Relaxed structures from a DFT study of Cu at the (11-21)[1-100] symmetric tilt grain boundary in hcp Ru

They can include metastable forms and reference structures, such as a clean host or a free molecule. Learned potentials proposed many of the starting structures, and made any amorphous part.

A periodic cell (CuRu159), relaxed in r2SCAN with the first 28 atoms held:
160
Lattice="9.3673 0 0 -4.6836 8.9433 0 0 0 25.8807" pbc="T T T"
Ru 2.342 2.517 0
Ru 7.025 2.517 0
Ru 0 6.989 0
Ru 4.684 6.989 0
Ru 1.033 0.376 0.723
Ru 5.717 0.376 0.723
Ru -1.309 4.848 0.723
Ru 3.375 4.848 0.723
Ru 0.158 2.822 1.337
Ru 4.842 2.822 1.337
Ru -2.184 7.294 1.337
Ru 2.5 7.294 1.337
Ru 3.35 0.806 1.944
Ru 8.034 0.806 1.944
Ru 1.008 5.278 1.944
Ru 5.692 5.278 1.944
Ru 1.333 0.806 23.937
Ru 6.017 0.806 23.937
Ru -1.008 5.278 23.937
Ru 3.675 5.278 23.937
Ru -0.158 2.822 24.543
Ru 4.526 2.822 24.543
Ru -2.5 7.294 24.543
Ru 2.184 7.294 24.543
Ru 3.65 0.376 25.157
Ru 8.334 0.376 25.157
Ru 1.309 4.848 25.157
Ru 5.992 4.848 25.157
Ru 2.496 3.231 2.606
Ru 7.182 3.23 2.608
Ru 0.155 7.703 2.607
Ru 4.839 7.703 2.607
Ru 0.97 1.208 3.248
Ru -1.371 5.676 3.249
Ru 3.312 5.678 3.247
Ru 5.652 1.207 3.251
Ru 0.189 3.663 3.886
Ru 4.871 3.659 3.885
Ru -2.154 8.135 3.886
Ru 2.531 8.136 3.888
Ru 3.31 1.638 4.538
Ru 0.965 6.103 4.541
Ru 5.65 6.103 4.539
Ru 7.99 1.637 4.557
Ru 2.526 4.081 5.191
Ru 7.208 4.079 5.191
Ru 0.183 8.541 5.192
Ru 4.869 8.551 5.19
Ru 0.969 2.052 5.83
Ru 5.653 2.051 5.832
Ru -1.374 6.519 5.832
Ru 3.311 6.515 5.835
Ru 2.524 0.019 6.47
Ru 7.204 0.015 6.468
Ru 0.182 4.483 6.474
Ru 4.862 4.489 6.467
Ru 3.309 2.454 7.126
Ru 7.998 2.454 7.106
Ru 0.971 6.928 7.106
Ru 5.651 6.933 7.102
Ru 4.865 0.424 7.75
Ru 0.186 0.421 7.754
Ru -2.157 4.92 7.751
Ru 2.529 4.902 7.75
Ru 0.968 2.869 8.399
Ru 5.643 2.867 8.396
Ru -1.381 7.331 8.408
Ru 3.311 7.339 8.399
Ru 0.181 5.343 9.047
Ru 2.533 0.84 9.053
Ru 7.217 0.826 9.067
Ru 4.883 5.315 9.054
Cu -1.357 3.317 9.66
Ru 3.321 3.298 9.689
Ru -3.71 7.774 9.697
Ru 0.98 7.774 9.69
Ru 0.135 1.255 10.342
Ru 4.837 1.261 10.336
Ru 2.495 5.744 10.326
Ru -2.188 5.758 10.326
Ru 1.02 3.702 10.997
Ru 5.688 3.678 10.99
Ru -1.334 8.169 10.998
Ru 3.341 8.166 10.998
Ru 2.495 1.674 11.584
Ru 7.19 1.708 11.554
Ru 4.84 6.142 11.593
Ru 0.166 6.169 11.585
Ru -1.248 4.111 12.231
Ru 3.373 4.11 12.193
Ru -3.639 8.588 12.22
Ru 1.071 8.618 12.246
Ru -2.371 6.416 12.948
Ru 2.324 6.417 12.949
Ru -0.028 1.937 12.961
Ru 4.604 1.955 12.984
Ru 1.315 4.066 13.665
Ru 6.012 4.058 13.651
Ru -1.029 8.531 13.662
Ru 3.662 8.529 13.668
Ru 6.856 1.594 14.236
Ru 2.195 1.617 14.258
Ru -0.162 6.082 14.265
Ru 4.531 6.081 14.264
Ru -1.022 3.633 14.866
Ru 3.679 3.64 14.893
Ru -3.352 8.111 14.882
Ru 1.327 8.105 14.885
Ru -0.171 1.216 15.549
Ru 4.516 1.214 15.549
Ru -2.503 5.684 15.541
Ru 2.181 5.686 15.545
Ru 1.375 3.24 16.18
Ru 6.058 3.233 16.17
Ru -0.973 7.709 16.186
Ru 3.712 7.71 16.186
Ru 2.149 0.791 16.825
Ru 6.837 0.79 16.822
Ru -0.191 5.258 16.821
Ru 4.495 5.265 16.829
Ru -0.97 2.822 17.479
Ru 3.714 2.824 17.475
Ru -3.31 7.294 17.477
Ru 1.371 7.295 17.479
Ru -0.185 0.383 18.128
Ru 4.497 0.383 18.129
Ru -2.528 4.853 18.124
Ru 2.156 4.856 18.127
Ru 1.37 2.418 18.769
Ru 6.054 2.418 18.768
Ru -0.971 6.888 18.77
Ru 3.712 6.889 18.772
Ru -0.183 4.452 19.407
Ru 4.501 4.451 19.406
Ru -2.525 8.924 19.406
Ru 2.158 8.924 19.407
Ru -0.971 2.018 20.045
Ru 3.712 2.019 20.046
Ru -3.313 6.49 20.044
Ru 1.37 6.49 20.044
Ru 2.155 4.051 20.69
Ru 6.839 4.051 20.689
Ru -0.187 8.522 20.69
Ru 4.497 8.522 20.691
Ru 1.374 1.611 21.341
Ru 6.057 1.611 21.339
Ru -0.968 6.082 21.34
Ru 3.716 6.082 21.34
Ru -0.189 3.643 21.993
Ru 4.494 3.644 21.993
Ru -2.531 8.114 21.993
Ru 2.153 8.115 21.993
Ru 3.711 1.193 22.631
Ru 8.395 1.193 22.631
Ru 1.369 5.665 22.631
Ru 6.053 5.664 22.631
Ru 2.185 3.222 23.272
Ru 6.869 3.221 23.272
Ru -0.157 7.693 23.272
Ru 4.527 7.693 23.272

A slab (CuRu160, net moment 2.9 μB), relaxed in r2SCAN with the first 28 atoms held:
161
Lattice="9.3673 0 0 -4.6836 8.9433 0 0 0 37.85" pbc="T T F"
Ru 1.324 0.808 16.659
Ru 6.008 0.808 16.659
Ru -1.018 5.279 16.659
Ru 3.666 5.279 16.659
Ru -0.171 2.824 17.26
Ru 4.512 2.824 17.26
Ru -2.513 7.295 17.26
Ru 2.17 7.295 17.26
Ru 3.639 0.375 17.881
Ru 8.323 0.375 17.881
Ru 1.298 4.847 17.881
Ru 5.981 4.847 17.881
Ru 2.342 2.521 18.608
Ru 7.025 2.521 18.608
Ru 0 6.993 18.608
Ru 4.683 6.993 18.608
Ru 1.017 0.392 19.326
Ru 5.701 0.392 19.326
Ru -1.324 4.863 19.326
Ru 3.359 4.863 19.326
Ru 0.151 2.844 19.934
Ru 4.834 2.844 19.934
Ru -2.191 7.316 19.934
Ru 2.492 7.316 19.934
Ru 3.34 0.829 20.549
Ru 8.024 0.829 20.549
Ru 0.998 5.301 20.549
Ru 5.682 5.301 20.549
Cu -0.185 2.019 5.865
Ru 6.035 4.028 6.48
Ru 1.377 4.055 6.461
Ru -0.967 8.523 6.493
Ru 3.719 8.53 6.479
Ru 2.139 1.63 7.03
Ru 6.842 1.616 7.039
Ru -0.176 6.11 7.058
Ru 4.488 6.112 7.054
Ru -0.974 3.701 7.62
Ru 3.718 3.672 7.602
Ru -3.297 8.143 7.623
Ru 1.388 8.149 7.607
Ru 4.511 1.215 8.233
Ru -2.528 5.688 8.214
Ru 2.174 5.705 8.24
Ru -0.178 1.194 8.275
Ru 1.354 3.262 8.91
Ru 6.041 3.256 8.909
Ru -0.992 7.733 8.921
Ru 3.693 7.721 8.927
Ru 2.144 0.817 9.545
Ru 6.825 0.816 9.548
Ru 4.486 5.285 9.544
Ru -0.201 5.291 9.552
Ru -0.975 2.847 10.2
Ru 3.705 2.837 10.196
Ru -3.317 7.309 10.194
Ru 1.365 7.314 10.202
Ru -0.199 0.41 10.838
Ru 4.486 0.404 10.842
Ru -2.54 4.878 10.839
Ru 2.145 4.878 10.836
Ru 1.364 2.437 11.495
Ru 6.047 2.435 11.497
Ru -0.98 6.905 11.501
Ru 3.706 6.907 11.499
Ru -0.193 4.468 12.131
Ru 4.489 4.466 12.129
Ru -2.537 8.94 12.13
Ru 2.149 8.939 12.133
Ru -0.981 2.03 12.768
Ru 3.704 2.03 12.766
Ru -3.323 6.502 12.767
Ru 1.362 6.503 12.766
Ru 2.146 4.062 13.412
Ru 6.829 4.062 13.411
Ru -0.196 8.535 13.413
Ru 4.489 8.532 13.418
Ru 1.363 1.619 14.065
Ru 6.047 1.62 14.064
Ru -0.978 6.091 14.065
Ru 3.705 6.09 14.064
Ru -0.199 3.65 14.715
Ru 4.485 3.651 14.714
Ru -2.541 8.123 14.715
Ru 2.143 8.122 14.716
Ru 3.701 1.198 15.354
Ru 8.385 1.199 15.354
Ru 1.359 5.67 15.354
Ru 6.043 5.67 15.354
Ru 2.178 3.226 15.995
Ru 6.861 3.226 15.995
Ru -0.164 7.698 15.995
Ru 4.519 7.698 15.995
Ru 2.49 3.248 21.212
Ru 7.174 3.248 21.212
Ru 0.148 7.719 21.213
Ru 4.832 7.719 21.213
Ru 0.961 1.221 21.85
Ru 5.645 1.221 21.85
Ru -1.38 5.693 21.85
Ru 3.304 5.693 21.85
Ru 0.177 3.672 22.487
Ru 4.861 3.672 22.487
Ru -2.165 8.143 22.487
Ru 2.519 8.143 22.487
Ru 3.298 1.64 23.141
Ru 7.982 1.64 23.141
Ru 0.956 6.111 23.141
Ru 5.64 6.111 23.141
Ru 2.517 4.081 23.789
Ru 7.201 4.081 23.789
Ru 0.175 8.552 23.789
Ru 4.859 8.552 23.789
Ru 0.957 2.053 24.435
Ru 5.641 2.053 24.435
Ru -1.385 6.524 24.435
Ru 3.299 6.524 24.435
Ru 2.515 0.02 25.076
Ru 7.198 0.02 25.076
Ru 0.173 4.492 25.076
Ru 4.856 4.492 25.076
Ru 3.3 2.455 25.716
Ru 7.984 2.455 25.716
Ru 0.958 6.927 25.716
Ru 5.642 6.927 25.716
Ru 0.176 0.423 26.351
Ru 4.86 0.423 26.351
Ru -2.166 4.894 26.351
Ru 2.518 4.894 26.351
Ru 0.955 2.869 27.009
Ru 5.639 2.869 27.009
Ru -1.387 7.341 27.009
Ru 3.297 7.341 27.009
Ru 2.52 0.831 27.649
Ru 7.203 0.831 27.649
Ru 0.178 5.302 27.649
Ru 4.861 5.302 27.649
Ru -1.389 3.279 28.304
Ru 3.295 3.279 28.304
Ru -3.731 7.751 28.304
Ru 0.953 7.751 28.304
Ru 0.164 1.25 28.927
Ru 4.847 1.25 28.927
Ru -2.178 5.721 28.927
Ru 2.505 5.721 28.927
Ru 0.974 3.681 29.625
Ru 5.657 3.681 29.625
Ru -1.368 8.153 29.625
Ru 3.316 8.153 29.625
Ru 2.541 1.672 30.236
Ru 7.225 1.672 30.236
Ru 0.2 6.144 30.236
Ru 4.883 6.144 30.236
Ru -1.375 4.098 30.795
Ru 3.309 4.098 30.796
Ru -3.717 8.57 30.795
Ru 0.967 8.57 30.795
Ru 0.185 2.038 31.352
Ru 4.869 2.038 31.352
Ru -2.157 6.509 31.352
Ru 2.527 6.51 31.352

A slab (CuRu159, net moment 4.6 μB), relaxed in r2SCAN with the first 28 atoms held:
160
Lattice="9.3673 0 0 -4.6836 8.9433 0 0 0 37.85" pbc="T T F"
Ru 1.324 0.808 16.659
Ru 6.008 0.808 16.659
Ru -1.018 5.279 16.659
Ru 3.666 5.279 16.659
Ru -0.171 2.824 17.26
Ru 4.512 2.824 17.26
Ru -2.513 7.295 17.26
Ru 2.17 7.295 17.26
Ru 3.639 0.375 17.881
Ru 8.323 0.375 17.881
Ru 1.298 4.847 17.881
Ru 5.981 4.847 17.881
Ru 2.342 2.521 18.608
Ru 7.025 2.521 18.608
Ru 0 6.993 18.608
Ru 4.683 6.993 18.608
Ru 1.017 0.392 19.326
Ru 5.701 0.392 19.326
Ru -1.324 4.863 19.326
Ru 3.359 4.863 19.326
Ru 0.151 2.844 19.934
Ru 4.834 2.844 19.934
Ru -2.191 7.316 19.934
Ru 2.492 7.316 19.934
Ru 3.34 0.829 20.549
Ru 8.024 0.829 20.549
Ru 0.998 5.301 20.549
Ru 5.682 5.301 20.549
Cu 1.347 4.033 6.526
Ru 6.046 4.053 6.492
Ru -0.971 8.511 6.497
Ru 3.723 8.526 6.489
Ru 6.835 1.615 7.041
Ru 2.17 1.616 7.064
Ru -0.184 6.101 7.075
Ru 4.488 6.115 7.062
Ru -0.998 3.676 7.647
Ru 3.743 3.684 7.634
Ru -3.299 8.14 7.622
Ru 1.377 8.139 7.605
Ru -0.182 1.225 8.233
Ru 4.505 1.208 8.225
Ru -2.526 5.697 8.229
Ru 2.168 5.72 8.239
Ru 1.339 3.244 8.944
Ru 6.027 3.262 8.896
Ru -0.991 7.722 8.919
Ru 3.693 7.739 8.924
Ru 2.138 0.813 9.538
Ru 6.819 0.818 9.541
Ru -0.197 5.28 9.556
Ru 4.489 5.297 9.551
Ru -0.981 2.841 10.197
Ru 3.706 2.847 10.192
Ru -3.318 7.311 10.203
Ru 1.366 7.311 10.2
Ru -0.197 0.406 10.843
Ru 4.488 0.398 10.838
Ru -2.541 4.879 10.84
Ru 2.146 4.885 10.838
Ru 1.368 2.443 11.475
Ru 6.047 2.435 11.504
Ru -0.98 6.902 11.499
Ru 3.705 6.906 11.502
Ru 2.147 0.003 12.134
Ru -0.193 4.467 12.131
Ru 4.489 4.464 12.131
Ru 2.148 8.94 12.13
Ru -0.982 2.031 12.768
Ru 3.706 2.031 12.765
Ru -3.323 6.502 12.769
Ru 1.362 6.503 12.768
Ru 2.145 4.059 13.411
Ru 6.83 4.063 13.413
Ru -0.196 8.533 13.411
Ru 4.489 8.537 13.412
Ru 1.363 1.621 14.067
Ru 6.047 1.619 14.063
Ru -0.977 6.091 14.066
Ru 3.705 6.091 14.066
Ru -0.199 3.649 14.714
Ru 4.485 3.651 14.715
Ru -2.541 8.123 14.715
Ru 2.143 8.124 14.717
Ru 3.702 1.199 15.352
Ru 8.385 1.199 15.354
Ru 1.359 5.67 15.354
Ru 6.042 5.669 15.355
Ru 2.177 3.227 15.994
Ru 6.861 3.226 15.995
Ru -0.165 7.698 15.995
Ru 4.519 7.698 15.996
Ru 2.49 3.248 21.212
Ru 7.174 3.247 21.212
Ru 0.148 7.72 21.212
Ru 4.832 7.719 21.213
Ru 5.645 1.221 21.85
Ru -1.38 5.693 21.85
Ru 3.304 5.693 21.85
Ru 0.962 1.222 21.85
Ru 0.177 3.672 22.487
Ru 4.861 3.672 22.487
Ru -2.165 8.143 22.486
Ru 2.519 8.143 22.487
Ru 3.298 1.64 23.141
Ru 7.982 1.64 23.141
Ru 0.956 6.112 23.141
Ru 5.64 6.111 23.141
Ru 2.517 4.081 23.789
Ru 7.201 4.081 23.789
Ru 0.175 8.552 23.789
Ru 4.859 8.552 23.789
Ru 0.957 2.053 24.435
Ru 5.641 2.053 24.435
Ru -1.385 6.524 24.435
Ru 3.299 6.524 24.435
Ru 2.515 0.02 25.076
Ru 7.198 0.02 25.076
Ru 0.173 4.492 25.076
Ru 4.857 4.492 25.076
Ru 3.3 2.455 25.716
Ru 7.984 2.456 25.716
Ru 0.958 6.927 25.716
Ru 5.642 6.927 25.716
Ru 0.176 0.423 26.351
Ru 4.86 0.423 26.351
Ru -2.165 4.894 26.351
Ru 2.518 4.894 26.351
Ru 0.955 2.869 27.009
Ru 5.639 2.869 27.009
Ru -1.387 7.341 27.009
Ru 3.297 7.341 27.009
Ru 2.52 0.831 27.649
Ru 7.203 0.831 27.649
Ru 0.178 5.302 27.649
Ru 4.861 5.302 27.649
Ru -1.389 3.279 28.304
Ru 3.295 3.279 28.304
Ru -3.731 7.751 28.304
Ru 0.953 7.751 28.304
Ru 0.164 1.25 28.927
Ru 4.847 1.25 28.927
Ru -2.178 5.721 28.927
Ru 2.505 5.721 28.927
Ru 0.974 3.681 29.625
Ru 5.658 3.681 29.625
Ru -1.368 8.153 29.625
Ru 3.316 8.153 29.624
Ru 2.541 1.672 30.236
Ru 7.225 1.672 30.236
Ru 0.2 6.144 30.236
Ru 4.883 6.144 30.236
Ru -1.375 4.098 30.796
Ru 3.309 4.098 30.796
Ru -3.717 8.57 30.795
Ru 0.967 8.57 30.796
Ru 0.185 2.038 31.352
Ru 4.869 2.038 31.351
Ru -2.157 6.509 31.352
Ru 2.527 6.51 31.351

A slab (CuRu159, net moment 3 μB), relaxed in r2SCAN with the first 28 atoms held:
160
Lattice="9.3673 0 0 -4.6836 8.9433 0 0 0 37.85" pbc="T T F"
Ru 1.324 0.808 16.659
Ru 6.008 0.808 16.659
Ru -1.018 5.279 16.659
Ru 3.666 5.279 16.659
Ru -0.171 2.824 17.26
Ru 4.512 2.824 17.26
Ru -2.513 7.295 17.26
Ru 2.17 7.295 17.26
Ru 3.639 0.375 17.881
Ru 8.323 0.375 17.881
Ru 1.298 4.847 17.881
Ru 5.981 4.847 17.881
Ru 2.342 2.521 18.608
Ru 7.025 2.521 18.608
Ru 0 6.993 18.608
Ru 4.683 6.993 18.608
Ru 1.017 0.392 19.326
Ru 5.701 0.392 19.326
Ru -1.324 4.863 19.326
Ru 3.359 4.863 19.326
Ru 0.151 2.844 19.934
Ru 4.834 2.844 19.934
Ru -2.191 7.316 19.934
Ru 2.492 7.316 19.934
Ru 3.34 0.829 20.549
Ru 8.024 0.829 20.549
Ru 0.998 5.301 20.549
Ru 5.682 5.301 20.549
Ru 6.048 4.057 6.49
Ru -0.975 8.5 6.493
Ru 3.722 8.526 6.487
Ru 6.837 1.615 7.04
Ru 2.167 1.623 7.079
Ru -0.168 6.08 7.121
Ru 4.486 6.112 7.074
Ru -3.296 8.142 7.618
Ru 1.385 8.142 7.607
Ru -1 3.683 7.681
Ru 3.755 3.691 7.666
Ru -0.187 1.236 8.224
Ru 4.508 1.205 8.226
Ru -2.535 5.705 8.237
Ru 2.15 5.692 8.218
Ru 1.337 3.265 8.902
Ru 6.029 3.266 8.891
Ru -0.98 7.706 8.913
Ru 3.687 7.736 8.925
Ru 2.139 0.823 9.534
Ru 6.817 0.816 9.542
Ru -0.197 5.277 9.574
Ru 4.492 5.294 9.564
Ru -0.979 2.839 10.203
Ru 3.709 2.842 10.193
Ru -3.316 7.317 10.206
Ru 1.368 7.307 10.193
Ru -0.196 0.406 10.846
Ru 4.49 0.396 10.838
Ru -2.542 4.881 10.844
Ru 2.149 4.879 10.834
Ru 1.366 2.441 11.472
Ru 6.046 2.435 11.503
Ru -0.981 6.904 11.504
Ru 3.706 6.905 11.501
Ru 2.148 0.003 12.134
Ru -0.194 4.465 12.137
Ru 4.489 4.463 12.135
Ru 2.147 8.939 12.128
Ru -0.982 2.029 12.768
Ru 3.706 2.03 12.766
Ru -3.324 6.504 12.77
Ru 1.363 6.502 12.766
Ru 2.144 4.06 13.408
Ru 6.832 4.063 13.413
Ru -0.194 8.532 13.411
Ru 4.489 8.537 13.411
Ru 1.364 1.622 14.063
Ru 6.048 1.618 14.062
Ru -0.977 6.092 14.068
Ru 3.705 6.091 14.067
Ru -0.2 3.648 14.715
Ru 4.485 3.651 14.716
Ru -2.541 8.123 14.716
Ru 2.143 8.123 14.717
Ru 3.702 1.199 15.352
Ru 8.385 1.198 15.354
Ru 1.359 5.669 15.354
Ru 6.043 5.669 15.355
Ru 2.178 3.227 15.994
Ru 6.861 3.226 15.995
Ru -0.165 7.698 15.996
Ru 4.518 7.698 15.996
Ru 2.49 3.248 21.213
Ru 7.174 3.247 21.212
Ru 0.148 7.72 21.212
Ru 4.832 7.719 21.212
Ru 5.645 1.222 21.85
Ru -1.38 5.693 21.85
Ru 0.961 1.222 21.851
Ru 3.304 5.692 21.85
Ru 0.177 3.672 22.487
Ru 4.861 3.672 22.487
Ru -2.164 8.144 22.488
Ru 2.519 8.143 22.487
Ru 3.299 1.64 23.142
Ru 7.982 1.64 23.141
Ru 0.957 6.112 23.141
Ru 5.641 6.112 23.142
Ru 2.516 4.081 23.789
Ru 7.2 4.081 23.79
Ru 0.176 8.552 23.789
Ru 4.858 8.551 23.79
Ru 0.959 2.05 24.429
Ru 5.641 2.053 24.434
Ru -1.385 6.524 24.436
Ru 3.299 6.524 24.436
Ru 2.515 0.02 25.075
Ru 7.199 0.02 25.076
Ru 0.173 4.491 25.075
Ru 4.858 4.491 25.077
Ru 3.299 2.457 25.717
Ru 7.985 2.456 25.714
Ru 0.959 6.928 25.715
Ru 5.641 6.926 25.717
Ru 0.177 0.424 26.352
Ru 4.859 0.423 26.35
Ru -2.165 4.895 26.354
Ru 2.519 4.898 26.356
Ru 0.954 2.873 27.011
Ru 5.639 2.866 27.008
Ru -1.387 7.341 27.011
Ru 3.297 7.341 27.013
Ru 7.203 0.834 27.648
Ru 0.179 5.309 27.649
Ru 2.521 0.828 27.656
Ru 4.859 5.3 27.654
Ru -1.388 3.279 28.302
Ru 3.299 3.279 28.305
Ru -3.727 7.747 28.305
Ru 0.953 7.753 28.298
Ru 0.163 1.24 28.921
Ru 4.845 1.252 28.927
Ru -2.173 5.718 28.939
Ru 2.507 5.724 28.938
Ru 0.975 3.656 29.573
Ru 5.665 3.676 29.615
Ru -1.374 8.15 29.634
Ru 3.326 8.166 29.608
Ru 2.539 1.662 30.225
Ru 7.226 1.667 30.241
Ru 4.872 6.134 30.245
Ru 0.179 6.163 30.229
Ru -1.372 4.078 30.81
Ru 3.292 4.092 30.819
Ru -3.727 8.573 30.795
Ru 0.977 8.571 30.791
Ru 0.189 2.049 31.37
Ru 4.871 2.043 31.356
Ru -2.178 6.491 31.37
Ru 2.531 6.517 31.389
Cu 0.968 4.482 31.984

A slab (CuRu160, net moment 0.6 μB), relaxed in r2SCAN with the first 28 atoms held:
161
Lattice="9.3673 0 0 -4.6836 8.9433 0 0 0 37.85" pbc="T T F"
Ru 1.324 0.808 16.659
Ru 6.008 0.808 16.659
Ru -1.018 5.279 16.659
Ru 3.666 5.279 16.659
Ru -0.171 2.824 17.26
Ru 4.512 2.824 17.26
Ru -2.513 7.295 17.26
Ru 2.17 7.295 17.26
Ru 3.639 0.375 17.881
Ru 8.323 0.375 17.881
Ru 1.298 4.847 17.881
Ru 5.981 4.847 17.881
Ru 2.342 2.521 18.608
Ru 7.025 2.521 18.608
Ru 0 6.993 18.608
Ru 4.683 6.993 18.608
Ru 1.017 0.392 19.326
Ru 5.701 0.392 19.326
Ru -1.324 4.863 19.326
Ru 3.359 4.863 19.326
Ru 0.151 2.844 19.934
Ru 4.834 2.844 19.934
Ru -2.191 7.316 19.934
Ru 2.492 7.316 19.934
Ru 3.34 0.829 20.549
Ru 8.024 0.829 20.549
Ru 0.998 5.301 20.549
Ru 5.682 5.301 20.549
Cu -0.185 2.02 5.865
Ru 6.035 4.027 6.48
Ru 1.377 4.055 6.461
Ru -0.967 8.523 6.493
Ru 3.719 8.53 6.479
Ru 2.139 1.631 7.03
Ru 6.843 1.616 7.039
Ru -0.176 6.109 7.058
Ru 4.488 6.113 7.054
Ru -0.974 3.702 7.62
Ru 3.718 3.672 7.602
Ru -3.297 8.143 7.623
Ru 1.388 8.15 7.608
Ru 4.511 1.215 8.232
Ru -2.528 5.688 8.214
Ru 2.174 5.705 8.24
Ru -0.178 1.194 8.275
Ru 1.354 3.262 8.91
Ru 6.041 3.256 8.909
Ru -0.992 7.733 8.921
Ru 3.693 7.721 8.927
Ru 2.144 0.817 9.545
Ru 6.825 0.816 9.548
Ru 4.486 5.285 9.544
Ru -0.201 5.291 9.552
Ru -0.975 2.847 10.2
Ru 3.705 2.837 10.196
Ru -3.317 7.309 10.194
Ru 1.365 7.314 10.202
Ru -0.199 0.41 10.838
Ru 4.486 0.404 10.842
Ru -2.54 4.878 10.839
Ru 2.145 4.878 10.836
Ru 1.364 2.437 11.495
Ru 6.047 2.435 11.497
Ru -0.98 6.905 11.501
Ru 3.706 6.907 11.499
Ru -0.193 4.468 12.131
Ru 4.489 4.466 12.129
Ru -2.537 8.94 12.13
Ru 2.149 8.939 12.133
Ru -0.981 2.03 12.768
Ru 3.704 2.03 12.766
Ru -3.323 6.502 12.767
Ru 1.362 6.503 12.766
Ru 2.146 4.062 13.412
Ru 6.829 4.062 13.411
Ru -0.196 8.535 13.413
Ru 4.489 8.532 13.418
Ru 1.363 1.619 14.065
Ru 6.047 1.62 14.064
Ru -0.978 6.091 14.065
Ru 3.705 6.09 14.064
Ru -0.199 3.651 14.715
Ru 4.485 3.651 14.714
Ru -2.541 8.123 14.715
Ru 2.143 8.122 14.716
Ru 3.701 1.198 15.354
Ru 8.385 1.199 15.354
Ru 1.359 5.67 15.354
Ru 6.043 5.67 15.354
Ru 2.178 3.226 15.995
Ru 6.861 3.226 15.995
Ru -0.164 7.698 15.995
Ru 4.519 7.698 15.995
Ru 2.49 3.248 21.212
Ru 7.173 3.248 21.212
Ru 0.148 7.719 21.213
Ru 4.832 7.719 21.213
Ru 0.961 1.222 21.85
Ru 5.645 1.221 21.85
Ru -1.38 5.693 21.85
Ru 3.303 5.693 21.85
Ru 0.177 3.672 22.487
Ru 4.861 3.672 22.487
Ru -2.165 8.143 22.487
Ru 2.519 8.143 22.487
Ru 3.298 1.64 23.141
Ru 7.982 1.64 23.141
Ru 0.957 6.111 23.141
Ru 5.64 6.111 23.141
Ru 2.517 4.081 23.789
Ru 7.201 4.081 23.789
Ru 0.176 8.552 23.789
Ru 4.859 8.552 23.789
Ru 0.957 2.053 24.435
Ru 5.641 2.053 24.435
Ru -1.384 6.524 24.435
Ru 3.299 6.524 24.435
Ru 2.515 0.02 25.076
Ru 7.198 0.02 25.076
Ru 0.173 4.492 25.076
Ru 4.857 4.492 25.076
Ru 3.3 2.455 25.716
Ru 7.984 2.455 25.716
Ru 0.958 6.927 25.716
Ru 5.642 6.927 25.716
Ru 0.177 0.423 26.352
Ru 4.86 0.423 26.352
Ru -2.165 4.895 26.352
Ru 2.518 4.895 26.352
Ru 0.956 2.869 27.009
Ru 5.64 2.869 27.009
Ru -1.386 7.34 27.009
Ru 3.298 7.34 27.009
Ru 2.52 0.831 27.65
Ru 7.203 0.831 27.65
Ru 0.178 5.302 27.65
Ru 4.861 5.302 27.65
Ru -1.39 3.28 28.303
Ru 3.294 3.28 28.303
Ru -3.732 7.751 28.303
Ru 0.952 7.751 28.303
Ru 0.163 1.25 28.927
Ru 4.846 1.25 28.927
Ru -2.179 5.722 28.927
Ru 2.504 5.722 28.927
Ru 0.976 3.681 29.625
Ru 5.66 3.681 29.625
Ru -1.366 8.153 29.625
Ru 3.318 8.153 29.625
Ru 2.542 1.669 30.234
Ru 7.225 1.669 30.234
Ru 0.2 6.141 30.234
Ru 4.883 6.141 30.234
Ru -1.375 4.093 30.792
Ru 3.309 4.093 30.792
Ru -3.717 8.565 30.792
Ru 0.967 8.565 30.792
Ru 0.183 2.039 31.358
Ru 4.867 2.039 31.358
Ru -2.159 6.51 31.358
Ru 2.525 6.51 31.358
